Relaxed structures from a DFT study of an O vacancy near the interface of amorphous HfO2 on amorphous InGaZnO4

They can include metastable forms and reference structures, such as a clean host or a free molecule. Learned potentials proposed many of the starting structures, and made any amorphous part.

A reaction's end (Ga20HHf40In20O159Zn20, charge +1), relaxed in r2SCAN:
260
Lattice="11 0 0 0 11 0 0 0 26.3517" pbc="T T T"
O 7.876 1.088 0.067
O 6.01 8.488 0.12
In 1.672 9.381 0.239
O 5.107 0.172 0.475
O 4.337 5.774 0.451
Ga 0.834 4.411 0.716
O 3.388 8.342 0.686
In 9.521 2.212 0.88
O 10.351 5.681 0.91
Zn 5.121 2.09 0.97
O 0.159 8.033 1.144
O 7.659 9.831 1.508
O 7.144 5.561 1.622
Zn 6.923 7.62 1.627
In 4.774 9.659 1.828
In 1.845 1.125 1.884
In 9.676 9.564 1.901
O 0.698 10.373 1.891
Zn 7.215 0.661 2.005
O 0.668 2.911 1.991
O 1.784 5.427 2.042
O 3.593 2.23 2.247
O 6.544 2.55 2.241
Ga 8.933 5.638 2.234
In 3.582 6.688 2.195
O 8.724 7.544 2.38
Ga 0.605 6.859 2.52
O 9.145 3.787 2.601
Zn 6.058 4.334 2.674
O 9.118 1.038 2.836
O 5.283 7.835 2.813
Zn 2.872 3.877 2.862
O 3.173 10.575 2.888
O 1.941 7.932 3.162
O 5.87 10.964 3.303
O 4.443 4.954 3.413
Ga 1.602 9.737 3.577
Zn 8.01 2.529 3.663
O 10.409 6.021 3.681
Zn 4.258 1.026 3.8
In 10.924 3.933 3.761
O 10.253 9.358 3.979
O 1.128 0.733 4.109
O 7.601 6.018 4.51
O 1.833 3.929 4.623
In 9.004 7.683 4.588
In 10.053 0.366 4.775
In 5.668 7.176 4.771
Ga 6.6 10.386 4.892
O 6.85 3.205 5.013
O 3.546 6.725 4.972
O 7.127 8.668 5.031
O 3.843 2.407 5.29
O 10.355 2.645 5.319
O 2.164 9.503 5.418
In 3.714 4.687 5.548
O 8.005 0.438 5.559
In 1.774 2.011 5.614
O 5.149 0.087 5.843
Ga 7.245 4.78 5.821
Zn 5.585 2.071 6.027
H 1.518 10.056 5.953
Ga 2.904 7.922 6.158
O 5.622 5.545 6.313
O 0.094 10.659 6.531
O 9.675 7.56 6.581
O 4.676 8.38 6.714
Ga 10.351 3.249 7.089
Zn 0.123 8.725 7.088
O 8.321 4.714 7.324
Ga 7.742 0.685 7.413
O 1.666 7.436 7.374
Ga 4.587 10.157 7.38
O 0.95 2.178 7.555
O 3.156 4.511 7.567
O 10.859 4.917 7.599
O 6.488 2.091 7.708
Zn 5.631 6.959 7.706
Ga 9.408 6.215 7.782
O 9.183 2.072 7.896
Zn 1.608 5.616 8.091
O 8.821 10.45 8.248
O 6.218 10.475 8.297
In 10.657 0.461 8.492
O 7.417 7.072 8.581
O 0.704 9.526 8.903
In 7.744 3.382 8.952
Ga 2.622 10.042 9.001
Zn 2.063 2.391 9.084
Ga 4.179 4.534 9.216
O 4.571 6.425 9.215
In 7.675 9.05 9.173
Zn 5.531 1.262 9.306
O 10.209 6.792 9.426
O 3.982 2.661 9.454
O 2.124 0.501 10.007
O 6.107 4.42 9.982
O 2.441 5.36 10.09
O 3.61 8.867 10.079
Ga 10.958 8.425 10.203
O 7.16 1.833 10.309
O 10.178 1.014 10.464
In 6.366 6.503 10.542
Ga 3.169 7.092 10.536
O 9.002 3.973 10.573
O 9.29 9.104 10.714
Ga 9.675 5.681 10.814
O 6.441 8.691 10.845
O 1.421 2.73 10.916
O 4.934 0.442 10.966
O 1.414 7.783 11.131
Ga 4.884 9.646 11.208
In 8.398 0.496 11.319
In 3.431 1.787 11.437
Zn 0.77 0.582 11.511
Ga 1.783 4.372 11.643
O 8.207 6.428 11.636
Zn 6.817 3.234 11.713
O 4.575 6.692 11.84
O 0.049 5.13 11.896
O 3.592 3.852 12.077
In 9.915 3.128 12.361
O 0.392 9.905 12.507
In 8.666 8.41 12.636
O 8.03 2.067 12.854
Ga 4.522 5.178 12.854
O 4.382 9.373 12.927
Ga 1.136 8.264 12.982
O 7.911 10.414 12.993
O 6.241 4.461 13.102
O 2.744 0.964 13.235
O 10.924 1.536 13.181
O 10.464 7.437 13.37
O 2.075 6.636 13.472
O 1.331 3.9 13.568
Zn 7.825 5.688 13.648
Zn 5.657 8.252 13.68
O 9.475 4.511 13.943
O 7.316 7.535 13.888
Zn 10.506 10.708 13.961
Hf 0.283 5.647 14.116
Zn 3.313 10.308 14.194
Hf 1.567 2.111 14.423
Hf 7.511 0.893 14.593
O 4.325 5.489 14.681
O 1.918 8.822 14.735
O 5.745 2.21 15.049
Hf 3.039 7.076 15.284
O 9.119 10.86 15.291
Hf 5.708 4.186 15.385
O 4.758 8.163 15.422
O 0.795 0.283 15.504
O 7.401 5.114 15.596
O 8.534 2.303 15.692
O 6.189 10.784 15.738
O 3.003 2.611 15.812
O 1.705 5.586 15.845
O 0.229 2.769 15.892
O 10.246 5.965 15.877
O 3.442 10.706 16.081
Hf 9.212 4.231 16.165
Hf 4.602 1.245 16.516
Hf 10.107 1.151 16.542
Hf 1.334 9.681 16.725
Hf 5.885 9.043 16.844
O 7.534 7.992 16.936
O 2.418 7.812 17.14
O 10.824 8.219 17.117
O 5.435 4.284 17.327
Hf 1.813 3.339 17.436
Hf 0.614 6.367 17.431
O 10.903 4.295 17.638
O 10.504 10.571 17.787
O 8.327 4.612 17.935
O 5.897 1.47 18.042
O 5.117 7.405 17.977
Hf 9.062 8.722 18.13
O 3.508 2.276 18.246
Hf 6.758 6.095 18.171
O 9.372 1.958 18.26
O 2.268 10.23 18.35
O 7.958 10.36 18.529
O 1.069 1.932 18.579
O 2.123 5.122 18.555
O 5.109 9.93 18.559
Hf 3.559 8.485 19.026
Hf 5.228 3.215 19.151
O 8.13 7.174 19.214
Hf 9.825 3.767 19.284
O 10.599 6.117 19.305
Hf 9.683 0.401 19.606
Hf 2.576 0.838 19.655
O 5.858 5.276 19.719
O 1.684 7.762 19.697
Hf 6.32 0.256 19.751
O 9.997 8.936 19.963
O 6.853 2.511 20.167
O 4.571 1.284 20.367
Hf 1.386 5.75 20.364
O 8.648 4.777 20.538
O 0.522 0.168 20.59
O 2.998 9.929 20.619
O 9.709 2.18 20.726
O 0.427 4.016 20.706
O 4.271 7.601 20.682
O 4.158 3.839 20.785
O 8.122 0.157 20.891
Hf 9.265 6.695 20.913
Hf 0.814 9.124 21.022
O 2.268 1.993 21.354
O 5.984 9.944 21.46
Hf 4.659 5.726 21.594
Hf 7.51 3.576 21.728
O 0.163 7.029 21.744
Hf 0.379 2.226 21.849
O 7.908 7.844 21.857
O 2.539 5.934 21.987
Hf 4.107 2.349 22.315
O 6.498 5.232 22.299
Hf 4.179 9.249 22.262
Hf 7.898 9.795 22.383
O 2.075 8.701 22.606
O 10.065 9.572 22.573
O 4.025 0.254 22.84
O 6.139 2.441 22.873
O 8.945 5.668 22.857
O 5.075 7.422 23.109
O 8.69 2.915 23.235
O 4.136 4.307 23.215
Hf 1.523 6.976 23.438
O 0.603 0.835 23.459
O 0.386 3.411 23.5
Hf 7.229 6.76 23.553
O 8.494 0.145 24.008
O 7.237 8.789 24.112
O 3.219 2.146 24.294
Hf 9.685 4.435 24.31
Hf 10.384 10.443 24.36
O 3.929 9.304 24.517
O 6.099 0.336 24.589
Hf 7.282 2.021 24.565
O 0.085 6.041 24.6
O 2.941 6.371 24.704
Hf 4.096 0.275 24.871
O 5.863 5.883 24.893
O 0.602 8.659 24.889
Hf 1.178 2.113 24.995
Hf 3.984 4.399 25.18
O 8.468 6.39 25.256
Hf 4.558 7.466 25.32
O 8.232 3.626 25.592
O 5.54 3.11 25.707
Hf 10.141 7.306 25.849
Hf 7.28 10.048 25.771
O 10.764 0.861 25.932
O 10.728 3.41 25.916
O 9.291 9.274 25.878
O 2.245 3.73 26.047
O 2.341 0.428 26.129
Zn 6.895 4.893 26.187

A reaction's end (Ga20HHf40In20O159Zn20, charge +1), relaxed in r2SCAN:
260
Lattice="11 0 0 0 11 0 0 0 26.3517" pbc="T T T"
O 7.882 1.066 0.06
O 6.034 8.414 0.13
In 1.72 9.325 0.23
O 4.404 5.678 0.42
O 5.202 0.113 0.452
Ga 0.844 4.369 0.697
O 3.414 8.252 0.677
O 10.331 5.587 0.834
In 9.547 2.152 0.879
Zn 5.224 2.051 0.984
O 0.196 7.939 1.193
O 7.635 9.786 1.543
Zn 6.94 7.488 1.595
O 7.137 5.422 1.735
In 4.845 9.584 1.782
In 1.874 1.058 1.851
In 9.694 9.54 1.891
O 0.766 10.273 1.881
Zn 7.265 0.619 2.041
O 0.744 2.861 1.963
O 1.8 5.407 1.99
In 3.642 6.567 2.14
O 3.633 2.197 2.171
Ga 8.984 5.513 2.159
O 6.594 2.432 2.356
O 8.707 7.424 2.393
O 9.203 3.681 2.615
Ga 0.671 6.818 2.59
O 9.256 0.887 2.668
O 5.292 7.766 2.792
O 3.236 10.511 2.782
Zn 2.895 3.804 2.877
Zn 6.15 4.198 2.973
O 2.044 7.808 3.293
O 5.836 10.9 3.38
O 4.449 4.88 3.5
Ga 1.732 9.658 3.578
Zn 4.26 1.031 3.674
O 10.416 5.937 3.661
Zn 8.161 2.446 3.824
In 0.045 3.841 3.756
O 10.276 9.269 3.96
O 1.237 0.627 4.072
In 10.211 0.344 4.596
O 1.916 3.976 4.57
In 9.046 7.579 4.561
In 5.725 7.307 4.752
Ga 6.832 10.43 4.814
O 7.398 6.051 4.875
O 6.773 3.269 4.982
O 7.262 8.705 4.966
O 8.198 0.661 5.243
O 10.183 2.621 5.177
O 3.819 6.636 5.275
O 3.773 1.901 5.383
O 2.345 9.568 5.408
In 3.577 4.564 5.627
In 2.055 0.685 6.019
Zn 5.534 2.097 6.058
Ga 7.119 4.696 6.084
Ga 2.966 7.996 6.123
O 5.947 0.08 6.303
O 9.838 7.5 6.507
O 0.056 10.714 6.502
O 4.724 8.477 6.767
Ga 10.686 3.071 6.894
O 5.468 4.954 6.945
Zn 0.28 8.788 6.88
Ga 7.857 0.919 7.095
O 1.722 7.464 7.323
O 8.366 4.788 7.429
Ga 4.78 10.193 7.428
O 1.093 1.94 7.515
O 0.063 4.774 7.473
H 3.345 10.909 7.539
Ga 9.701 6.061 7.592
O 6.614 2.194 7.677
O 3.012 4.366 7.676
Zn 5.502 6.939 7.679
O 9.325 2.104 7.761
O 8.539 10.553 8.104
Zn 1.679 5.728 8.212
In 10.54 0.423 8.487
O 7.163 7.248 8.6
Zn 2.218 2.845 8.8
Ga 4.707 4.357 8.754
O 0.454 9.469 8.87
In 7.971 3.322 8.968
O 5.672 10.354 8.997
O 4.559 6.213 9.206
In 7.463 9.183 9.205
O 4.153 2.624 9.298
Zn 5.61 1.301 9.421
O 10.112 6.684 9.355
O 6.311 4.39 9.923
O 3.622 8.724 9.962
Ga 1.998 9.553 10.014
Ga 10.59 8.347 10.087
O 2.067 5.71 10.178
O 2.108 0.292 10.342
O 7.265 1.813 10.3
O 10.14 0.964 10.44
In 6.418 6.504 10.504
Ga 3.37 6.938 10.489
O 1.502 2.838 10.626
O 9.081 3.91 10.629
O 9.068 9.154 10.686
Ga 9.635 5.641 10.822
O 6.398 8.699 11.024
O 1.175 8.213 11.065
Ga 4.875 9.799 11.06
O 5.005 0.628 11.247
In 3.337 1.829 11.345
In 8.408 0.493 11.405
Zn 0.66 0.66 11.624
Ga 1.702 4.425 11.553
O 8.199 6.426 11.635
Zn 6.753 3.189 11.687
O 3.52 3.921 11.943
O 10.984 5.168 11.944
O 4.657 6.654 11.858
In 9.783 3.203 12.511
O 0.147 10.007 12.629
In 8.529 8.436 12.671
O 4.117 9.358 12.711
Ga 4.497 5.113 12.841
O 7.952 2.087 12.901
Ga 0.96 8.395 13.019
O 6.204 4.413 13.106
O 7.958 10.458 13.107
O 2.647 1.057 13.208
O 10.844 1.619 13.206
O 1.964 6.769 13.399
O 10.343 7.468 13.356
Zn 5.428 8.183 13.403
O 1.302 3.945 13.53
Zn 7.713 5.734 13.683
O 7.116 7.549 13.835
O 9.385 4.613 13.995
Hf 0.246 5.707 14.101
Zn 3.275 10.369 14.095
Zn 10.332 10.799 14.078
Hf 1.533 2.175 14.439
O 4.245 5.509 14.64
Hf 7.452 0.963 14.67
O 1.816 8.897 14.733
O 5.703 2.26 15.102
Hf 2.971 7.157 15.216
O 4.691 8.218 15.276
Hf 5.631 4.236 15.416
O 0.729 0.368 15.535
O 9.017 10.924 15.457
O 7.317 5.187 15.645
O 8.507 2.388 15.718
O 6.113 10.835 15.749
O 2.971 2.67 15.822
O 1.66 5.663 15.796
O 0.183 2.85 15.89
O 10.216 6.04 15.885
O 3.373 10.755 16
Hf 9.176 4.313 16.186
Hf 4.552 1.261 16.531
Hf 10.081 1.235 16.611
Hf 5.824 9.031 16.74
Hf 1.311 9.753 16.71
O 7.52 8.082 16.914
O 2.4 7.867 17.102
O 10.804 8.285 17.126
O 5.37 4.305 17.345
Hf 1.783 3.381 17.447
Hf 0.601 6.431 17.42
O 10.88 4.354 17.637
O 10.491 10.633 17.837
O 5.078 7.415 17.892
O 5.869 1.487 18.049
O 8.297 4.664 17.952
Hf 9.043 8.789 18.131
Hf 6.739 6.133 18.161
O 9.331 2.022 18.314
O 3.474 2.291 18.256
O 2.291 10.282 18.324
O 2.111 5.168 18.529
O 5.112 9.934 18.499
O 1.026 1.967 18.572
O 7.973 10.435 18.586
Hf 3.548 8.514 18.994
Hf 5.218 3.227 19.152
O 8.109 7.221 19.193
Hf 9.823 3.83 19.301
O 10.59 6.143 19.303
Hf 9.653 0.46 19.647
Hf 6.311 0.261 19.746
Hf 2.55 0.86 19.663
O 5.834 5.317 19.705
O 1.668 7.793 19.672
O 9.981 8.915 19.98
O 6.842 2.527 20.172
O 4.554 1.285 20.366
Hf 1.391 5.786 20.353
O 8.627 4.823 20.535
O 0.502 0.191 20.597
O 4.268 7.62 20.647
O 2.982 9.943 20.607
O 0.44 4.045 20.696
O 9.675 2.248 20.771
O 4.153 3.845 20.775
O 8.106 0.194 20.946
Hf 9.264 6.738 20.895
Hf 0.796 9.14 21.031
O 2.261 2.01 21.369
O 5.98 9.934 21.444
Hf 4.683 5.734 21.573
Hf 7.554 3.556 21.735
O 0.171 7.032 21.742
Hf 0.374 2.267 21.868
O 7.904 7.849 21.865
O 2.556 5.944 21.97
Hf 4.176 9.236 22.238
Hf 4.123 2.346 22.299
O 6.517 5.215 22.282
Hf 7.889 9.797 22.404
O 2.076 8.697 22.605
O 10.074 9.558 22.577
O 4.018 0.24 22.833
O 6.16 2.439 22.873
O 8.964 5.654 22.862
O 5.077 7.397 23.085
O 4.15 4.299 23.19
O 8.715 2.906 23.274
O 0.595 0.831 23.448
Hf 1.537 6.959 23.431
O 0.409 3.42 23.514
Hf 7.263 6.73 23.556
O 8.519 0.117 24.033
O 7.241 8.77 24.131
O 3.259 2.148 24.296
Hf 9.674 4.447 24.358
Hf 10.402 10.424 24.372
O 3.968 9.279 24.512
O 6.128 0.315 24.553
Hf 7.301 2.018 24.574
O 0.111 6.028 24.603
O 2.959 6.338 24.701
Hf 4.13 0.257 24.852
O 5.908 5.858 24.882
O 0.617 8.635 24.903
Hf 1.193 2.081 24.985
Hf 3.977 4.34 25.147
O 8.504 6.39 25.255
Hf 4.587 7.424 25.278
O 8.207 3.642 25.617
O 5.558 3.072 25.713
Hf 7.277 10.034 25.787
O 10.818 0.804 25.94
O 10.727 3.339 25.909
Hf 10.173 7.283 25.87
O 9.311 9.258 25.93
O 2.237 3.712 26.007
O 2.389 0.384 26.107
Zn 6.779 4.81 26.278

A reaction's end (Ga20HHf40In20O159Zn20, charge +1), relaxed in r2SCAN:
260
Lattice="11 0 0 0 11 0 0 0 26.3517" pbc="T T T"
O 7.926 1.091 0.046
O 6.037 8.443 0.132
In 1.699 9.347 0.265
O 4.399 5.711 0.408
O 5.18 0.157 0.474
Ga 0.841 4.352 0.688
O 3.42 8.299 0.662
O 10.332 5.593 0.795
In 9.617 2.122 0.891
Zn 5.196 2.096 0.997
O 0.165 7.97 1.204
O 7.644 9.83 1.531
Zn 6.893 7.483 1.598
O 7.134 5.441 1.712
In 4.829 9.63 1.806
In 1.907 1.044 1.944
In 9.679 9.551 1.921
Zn 7.252 0.68 1.977
O 0.714 2.816 1.952
O 1.778 5.402 1.953
O 0.781 10.277 1.967
Ga 8.981 5.528 2.109
In 3.622 6.596 2.11
O 3.621 2.227 2.199
O 6.59 2.5 2.334
O 8.68 7.45 2.341
O 9.281 0.897 2.646
O 9.207 3.693 2.567
Ga 0.662 6.811 2.571
O 5.26 7.804 2.803
Zn 2.908 3.858 2.896
Zn 6.134 4.266 2.994
O 3.265 10.479 2.959
O 2.072 7.793 3.208
O 5.845 10.984 3.301
O 4.436 4.993 3.471
O 10.366 5.96 3.609
Ga 1.708 9.609 3.647
Zn 4.286 1.115 3.733
In 0.016 3.877 3.731
Zn 8.145 2.483 3.765
O 10.176 9.316 4.018
O 1.339 0.574 4.21
O 1.856 4.093 4.522
In 8.913 7.588 4.495
In 10.252 0.466 4.553
Ga 6.851 10.485 4.722
In 5.556 7.375 4.79
O 6.837 3.372 4.925
O 7.265 6.138 4.869
O 7.178 8.75 4.936
O 8.207 0.725 5.18
O 10.198 2.672 5.183
O 3.856 2.253 5.305
O 3.693 6.53 5.485
O 1.768 9.141 5.532
In 3.544 4.431 5.647
Zn 5.616 2.21 5.969
O 5.897 0.213 6.116
Ga 7.094 4.774 6.075
In 2.133 0.572 6.217
Ga 2.835 7.895 6.314
O 9.851 7.409 6.371
Zn 10.982 8.96 6.501
O 10.953 10.916 6.48
O 4.615 8.578 6.573
Ga 10.718 3.068 6.907
Ga 7.854 0.978 7.015
O 5.457 4.934 6.957
Ga 4.479 10.426 7.043
O 8.355 4.763 7.397
O 0.092 4.797 7.472
Ga 9.682 6.026 7.521
O 1.089 1.98 7.605
Zn 5.34 7.022 7.615
O 6.592 2.207 7.658
O 3.005 4.322 7.726
O 9.311 2.136 7.773
O 2.017 7.569 7.945
O 8.418 10.63 8.101
Zn 1.681 5.64 8.319
In 10.499 0.402 8.483
O 7.039 7.347 8.473
O 10.996 9.271 8.548
O 5.381 10.373 8.63
Ga 4.747 4.372 8.716
Zn 2.292 2.784 8.857
In 7.916 3.282 8.955
In 7.146 9.321 9.031
O 4.541 6.21 9.178
Zn 5.486 1.204 9.269
O 9.838 6.574 9.308
O 4.194 2.703 9.424
Ga 1.744 8.918 9.361
O 1.818 10.815 9.671
H 2.753 0.053 9.854
O 6.35 4.445 9.89
Ga 10.176 8.319 9.884
O 3.349 8.54 10.23
O 7.046 1.735 10.336
O 2.077 5.523 10.27
O 10.121 0.949 10.438
In 6.436 6.577 10.401
Ga 3.394 6.738 10.553
O 8.906 3.831 10.744
O 8.827 9.248 10.66
O 4.342 0.354 10.767
O 1.641 2.591 10.787
Ga 9.551 5.561 10.832
O 0.765 8.063 10.775
O 6.217 8.758 10.86
Ga 4.599 9.595 11.144
In 8.345 0.45 11.337
Zn 0.782 0.718 11.425
In 3.603 2.03 11.559
Zn 6.892 3.289 11.647
O 8.168 6.466 11.624
Ga 1.676 4.314 11.653
O 4.751 6.645 11.837
O 10.927 5.067 11.915
O 3.548 4.01 12.067
In 9.796 3.143 12.593
O 0.619 10.104 12.567
Ga 0.962 8.325 12.669
In 8.495 8.453 12.654
O 7.989 2.041 12.875
Ga 4.609 5.192 12.897
O 4.211 9.386 12.914
O 7.788 10.432 13.049
O 6.263 4.395 13.132
O 10.994 1.613 13.163
O 2.853 1.15 13.307
O 1.965 6.848 13.277
O 10.349 7.556 13.295
O 1.311 3.999 13.566
Zn 5.556 8.33 13.625
Zn 7.723 5.724 13.713
O 7.182 7.546 13.897
O 9.405 4.626 14.003
Zn 10.626 10.766 13.999
Hf 0.228 5.784 14.085
Zn 3.187 10.385 14.181
Hf 1.6 2.211 14.466
Hf 7.504 0.911 14.634
O 4.295 5.568 14.671
O 1.844 8.919 14.818
O 5.743 2.252 15.09
Hf 2.979 7.254 15.202
O 9.176 10.919 15.254
Hf 5.632 4.225 15.444
O 4.738 8.235 15.42
O 0.844 0.392 15.541
O 8.558 2.356 15.682
O 7.333 5.151 15.66
O 1.651 5.771 15.704
O 3.028 2.732 15.85
O 6.206 10.821 15.783
O 0.229 2.841 15.898
O 10.214 6.039 15.878
O 3.438 10.779 16.077
Hf 9.203 4.291 16.193
Hf 10.124 1.209 16.547
Hf 4.615 1.276 16.551
Hf 1.345 9.734 16.745
Hf 5.896 9.056 16.848
O 7.559 8.027 16.937
O 2.444 7.844 17.14
O 10.84 8.261 17.145
O 5.396 4.287 17.371
Hf 0.637 6.419 17.41
Hf 1.823 3.353 17.491
O 10.92 4.352 17.627
O 10.52 10.618 17.781
O 8.332 4.64 17.953
O 5.141 7.426 17.977
O 5.92 1.484 18.072
Hf 9.077 8.748 18.148
Hf 6.77 6.12 18.183
O 9.38 1.998 18.263
O 3.514 2.268 18.274
O 2.31 10.258 18.366
O 2.141 5.164 18.516
O 7.987 10.394 18.546
O 1.063 1.96 18.617
O 5.138 9.945 18.568
Hf 3.578 8.507 19.031
Hf 5.253 3.219 19.185
O 8.141 7.2 19.223
Hf 9.86 3.793 19.288
O 10.619 6.15 19.298
Hf 9.71 0.432 19.614
Hf 2.597 0.841 19.69
O 5.87 5.296 19.728
O 1.702 7.789 19.7
Hf 6.355 0.264 19.77
O 10.02 8.963 19.968
O 6.883 2.524 20.195
O 4.598 1.289 20.391
Hf 1.412 5.784 20.354
O 8.664 4.79 20.52
O 0.544 0.18 20.597
O 3.023 9.942 20.637
O 9.733 2.212 20.728
O 0.462 4.041 20.693
O 4.293 7.613 20.68
O 4.166 3.842 20.786
O 8.161 0.167 20.913
Hf 9.29 6.694 20.912
Hf 0.822 9.141 21.048
O 2.291 2.001 21.384
O 6.021 9.941 21.467
Hf 4.694 5.73 21.59
O 0.188 7.022 21.742
Hf 7.576 3.578 21.753
Hf 0.4 2.255 21.87
O 7.952 7.839 21.872
O 2.568 5.936 21.976
Hf 4.147 2.344 22.321
O 6.528 5.223 22.294
Hf 4.209 9.247 22.267
Hf 7.93 9.788 22.395
O 2.101 8.697 22.619
O 10.117 9.548 22.575
O 4.058 0.252 22.849
O 8.966 5.617 22.842
O 6.187 2.451 22.884
O 5.101 7.403 23.1
O 8.77 2.876 23.239
O 4.165 4.299 23.202
Hf 1.555 6.96 23.435
O 0.623 0.826 23.452
O 0.444 3.414 23.512
Hf 7.272 6.739 23.565
O 8.541 0.121 24.014
O 7.255 8.783 24.12
O 3.271 2.137 24.31
Hf 9.704 4.439 24.337
Hf 10.423 10.419 24.372
O 3.996 9.293 24.505
O 6.146 0.329 24.583
Hf 7.345 2.013 24.559
O 0.118 6.034 24.587
O 2.973 6.348 24.698
Hf 4.148 0.263 24.882
O 5.922 5.876 24.893
O 0.637 8.641 24.914
Hf 1.22 2.067 24.994
Hf 3.98 4.359 25.158
O 8.519 6.427 25.227
Hf 4.6 7.441 25.284
O 8.2 3.677 25.542
O 5.554 3.1 25.728
Hf 7.303 10.034 25.785
O 10.853 0.774 25.942
O 10.73 3.322 25.895
Hf 10.181 7.295 25.858
O 9.322 9.27 25.915
O 2.243 3.713 26.003
O 2.41 0.386 26.157
Zn 6.772 4.787 26.274
